Relaxed structures from a DFT study of an O vacancy holding one H in amorphous InGaZnO4 of low density (5.24 g/cm³)

They can include metastable forms and reference structures, such as a clean host or a free molecule. Learned potentials proposed many of the starting structures, and made any amorphous part.

A periodic cell (Ga24HIn24O95Zn24, charge +1), relaxed in r2SCAN:
168
Lattice="13.1922 0 0 0 13.1922 0 0 0 13.1922" pbc="T T T"
O 3.596 1.804 0.011
O 11.496 2.662 0.444
O 9.809 6.699 0.399
O 6.162 8.162 0.381
Ga 8.187 0.746 0.542
O 12.216 11.658 0.498
O 2.664 12.58 0.513
In 11.532 0.453 0.609
Zn 12.94 3.94 0.798
O 0.453 0.783 0.995
O 7.287 5.074 1.147
Ga 9.914 3.307 1.182
O 12.866 5.915 1.226
Zn 7.22 11.144 1.347
O 1.431 9.773 1.546
In 0.945 11.824 1.48
O 8.483 2.235 1.62
O 5.399 12.153 1.573
O 3.222 4.622 1.73
Zn 4.376 6.24 1.734
O 8.408 12.609 1.792
In 4.031 0.553 1.866
Zn 6.856 3.258 2.039
O 2.699 7.314 2.051
In 10.888 6.494 2.175
Zn 5.924 8.565 2.274
Zn 0.96 2.069 2.353
O 10.317 4.481 2.533
In 1.467 5.681 2.475
O 5.428 2.11 2.628
O 4.293 9.578 2.631
O 10.979 0.33 2.663
O 0.438 3.845 2.804
Ga 7.509 5.928 2.792
Ga 2.583 8.992 2.811
O 2.735 1.801 2.928
O 7.159 9.928 2.876
O 5.794 6.686 2.972
Zn 3.899 3.349 3.052
O 8.941 7.017 3.142
O 0.251 11.919 3.426
Ga 9.289 12.993 3.372
O 3.346 12.415 3.495
In 5.071 11.24 3.6
O 7.296 4.288 3.659
O 11.958 7.548 3.651
H 8.6 2.03 3.78
Ga 12.334 0.1 3.922
Zn 8.314 8.782 3.98
O 0.407 1.424 4.204
O 6.369 12.813 4.227
O 8.893 1.361 4.419
Zn 10.138 4.627 4.431
Zn 5.476 1.23 4.476
O 1.359 6.193 4.496
O 1.84 9.253 4.489
O 4.091 4.422 4.592
O 9.195 11.678 4.642
Zn 11.443 9.019 4.662
In 2.339 0.503 4.756
Zn 5.151 6 4.783
In 0.106 3.395 4.955
O 11.937 4.968 4.997
Ga 12.807 6.533 4.961
Zn 0.797 10.821 4.961
O 4.307 7.628 5.394
O 7.188 7.995 5.368
O 9.707 9.088 5.372
O 11.453 0.015 5.466
O 3.934 1.629 5.53
Ga 7.37 3.92 5.474
O 5.587 10.477 5.54
In 7.338 11.631 5.647
In 2.312 7.63 5.716
O 8.989 4.808 5.833
O 12.278 10.246 5.827
Zn 10.688 11.498 5.934
Ga 3.555 3.399 6.02
Ga 5.645 8.711 6
O 1.48 12.285 6.09
Ga 8.067 1.716 6.233
O 1.744 3.596 6.214
O 6.408 5.371 6.163
Zn 8.1 6.507 6.192
O 0.094 7.457 6.529
O 12.398 2.749 6.782
O 7.594 0.089 6.909
In 11.335 1.105 7.207
Ga 9.307 9.041 7.158
O 8.01 10.422 7.442
O 9.451 2.188 7.455
O 4.465 3.744 7.546
Zn 12.472 9.139 7.538
O 8.928 7.334 7.718
O 2.557 7.12 7.796
O 10.405 12.437 7.78
Zn 0.635 3.378 7.854
O 5.586 8.602 7.884
Ga 1.194 12.195 7.876
Zn 6.031 4.821 7.965
Ga 0.818 6.675 8.147
O 10.677 9.631 8.266
Zn 8.492 12.424 8.349
O 13.039 0.198 8.536
O 0.328 10.645 8.552
Ga 6.844 9.663 8.722
Ga 9.195 3.43 8.816
O 2.726 12.543 8.805
O 7.734 4.588 8.865
O 0.22 5.132 8.868
In 4.157 7.69 9.135
O 1.791 2.756 9.248
O 13.048 7.873 9.184
In 11.634 11.56 9.203
In 3.673 3.809 9.42
O 4.937 5.682 9.41
O 10.3 4.806 9.56
In 8.742 6.399 9.582
O 3.039 9.45 9.638
O 6.06 11.063 9.561
Zn 2.692 1.026 9.751
In 4.033 11.287 9.758
Zn 11.86 6.178 9.893
O 7.956 8.759 9.88
O 4.363 1.925 9.999
In 1.014 9.275 10.206
Zn 9.908 9.276 10.152
O 8.503 12.536 10.233
Ga 12.954 0.942 10.288
O 9.517 2.303 10.305
O 12.444 2.667 10.475
O 10.404 7.334 10.632
O 11.444 13.136 10.693
In 0.824 4.019 10.819
O 11.536 10.227 10.765
Ga 9.679 0.569 10.896
O 2.735 4.772 11.023
O 5.328 7.926 10.953
O 1.332 0.639 11.198
Zn 6.824 12.134 11.195
In 10.85 3.661 11.348
In 5.673 5.648 11.384
O 4.627 12.527 11.364
O 7.676 6.295 11.509
O 12.435 5.259 11.62
In 5.219 1.608 11.796
O 1.408 7.777 11.925
In 7.245 8.897 11.915
O 0.863 10.437 11.96
O 5.316 3.733 12.122
O 9.224 9.364 12.23
Ga 10.357 7.978 12.414
Ga 12.221 10.333 12.447
O 6.9 0.653 12.457
Ga 4.562 8.014 12.646
O 9.747 0.614 12.744
O 9.396 4.061 12.749
Zn 13.108 6.837 12.692
O 6.595 10.802 12.652
O 3.568 9.525 12.785
Ga 1.828 1.148 12.891
O 1.27 3.178 12.89
In 3.331 4.042 12.913
O 4.288 6.219 12.947
Ga 8.435 5.58 13.026
O 11.983 8.544 13.043
Ga 1.764 9.184 13.035
In 4.46 11.379 13.103

A periodic cell (Ga24HIn24O95Zn24, charge +1), relaxed in HSE06:
168
Lattice="13.1922 0 0 0 13.1922 0 0 0 13.1922" pbc="T T T"
O 3.596 1.798 0.014
O 9.829 6.669 0.379
O 6.139 8.188 0.354
Ga 8.198 0.752 0.536
O 11.509 2.637 0.512
O 12.227 11.665 0.477
O 2.657 12.579 0.527
In 11.531 0.449 0.634
Zn 12.946 3.929 0.814
O 0.455 0.78 0.998
O 7.308 5.06 1.133
Ga 9.929 3.307 1.196
O 12.871 5.907 1.232
Zn 7.216 11.157 1.347
O 1.434 9.785 1.528
In 0.933 11.826 1.471
O 8.493 2.238 1.612
O 5.378 12.147 1.569
O 3.213 4.624 1.722
Zn 4.354 6.25 1.716
O 8.411 12.619 1.791
In 4.027 0.547 1.873
Zn 6.867 3.244 2.056
O 2.678 7.312 2.053
In 10.871 6.486 2.168
Zn 5.909 8.569 2.256
Zn 0.969 2.057 2.368
O 10.318 4.488 2.544
In 1.463 5.678 2.477
O 5.419 2.104 2.631
O 10.989 0.288 2.676
O 4.283 9.575 2.651
O 0.458 3.84 2.821
Ga 7.502 5.929 2.767
Ga 2.573 8.992 2.801
O 2.741 1.787 2.935
O 5.788 6.682 2.946
O 7.148 9.926 2.862
Zn 3.89 3.348 3.052
O 8.924 7.03 3.091
O 0.274 11.923 3.42
Ga 9.291 12.974 3.375
O 3.387 12.434 3.521
In 5.08 11.231 3.599
O 7.284 4.304 3.655
O 11.923 7.508 3.668
H 8.617 2.014 3.777
Ga 12.348 0.087 3.931
Zn 8.294 8.765 3.973
O 0.42 1.41 4.217
O 6.363 12.801 4.236
O 8.904 1.347 4.414
Zn 5.454 1.214 4.472
Zn 10.184 4.62 4.454
O 1.362 6.215 4.484
O 1.843 9.245 4.484
O 4.103 4.407 4.601
Zn 11.41 8.996 4.662
O 9.187 11.674 4.656
In 2.346 0.486 4.765
Zn 5.163 5.995 4.779
In 0.133 3.374 4.967
O 11.975 4.941 5.028
Ga 12.814 6.518 4.965
Zn 0.795 10.812 4.961
O 4.308 7.614 5.414
O 7.165 7.969 5.351
O 9.683 9.062 5.382
O 11.467 0.007 5.471
O 3.917 1.624 5.539
Ga 7.388 3.932 5.462
O 5.605 10.471 5.531
In 2.318 7.631 5.706
In 7.333 11.644 5.658
O 8.993 4.829 5.815
O 12.268 10.229 5.806
Zn 10.691 11.497 5.94
Ga 3.56 3.395 6.029
Ga 5.644 8.709 5.997
O 1.485 12.275 6.096
Ga 8.091 1.718 6.23
O 1.753 3.623 6.217
O 6.409 5.352 6.173
Zn 8.084 6.509 6.215
O 0.09 7.449 6.527
O 12.43 2.717 6.783
O 7.598 0.1 6.908
In 11.353 1.094 7.203
Ga 9.296 9.04 7.167
O 8.009 10.427 7.44
O 9.477 2.183 7.45
Zn 12.467 9.148 7.537
O 4.452 3.726 7.567
O 2.553 7.152 7.79
O 8.874 7.351 7.756
O 10.422 12.438 7.788
Zn 0.646 3.399 7.856
O 5.589 8.618 7.881
Ga 1.195 12.197 7.88
Zn 6.027 4.793 7.972
Ga 0.822 6.686 8.137
O 10.673 9.626 8.258
Zn 8.504 12.439 8.348
O 13.049 0.2 8.541
O 0.322 10.652 8.564
Ga 6.837 9.687 8.721
Ga 9.201 3.418 8.809
O 2.727 12.544 8.803
O 7.748 4.571 8.851
O 0.234 5.148 8.867
In 4.172 7.69 9.114
O 13.067 7.884 9.184
In 11.64 11.565 9.21
O 1.79 2.761 9.261
In 3.67 3.8 9.436
O 4.927 5.677 9.415
O 10.305 4.805 9.546
O 6.046 11.099 9.527
In 8.746 6.368 9.586
O 3.062 9.455 9.633
In 4.035 11.298 9.743
Zn 2.698 1.026 9.759
Zn 11.869 6.194 9.892
O 7.934 8.82 9.908
O 4.365 1.931 10.023
In 1.056 9.26 10.19
Zn 9.881 9.277 10.151
O 8.488 12.581 10.23
Ga 12.96 0.949 10.289
O 9.531 2.312 10.304
O 12.454 2.671 10.508
O 10.384 7.334 10.624
O 11.444 13.154 10.669
In 0.826 4.02 10.826
O 11.444 10.282 10.784
Ga 9.688 0.579 10.901
O 5.321 7.922 10.935
O 2.732 4.752 11.032
O 1.332 0.649 11.204
Zn 6.808 12.161 11.181
In 10.855 3.681 11.32
In 5.658 5.656 11.384
O 4.614 12.519 11.359
O 7.673 6.236 11.486
O 12.443 5.265 11.606
In 5.221 1.633 11.813
O 1.413 7.787 11.927
In 7.232 8.938 11.923
O 0.836 10.422 11.919
O 5.296 3.747 12.125
O 9.199 9.338 12.278
Ga 10.344 7.971 12.412
Ga 12.203 10.333 12.429
O 6.894 0.682 12.467
Ga 4.549 8.028 12.616
O 6.587 10.829 12.642
O 9.762 0.61 12.748
Zn 13.112 6.842 12.7
O 9.443 4.053 12.752
O 3.564 9.543 12.776
Ga 1.827 1.149 12.897
O 1.276 3.178 12.898
In 3.325 4.037 12.917
O 4.282 6.238 12.932
Ga 8.448 5.556 13.008
O 11.974 8.546 13.014
Ga 1.759 9.206 13.017
In 4.454 11.392 13.093
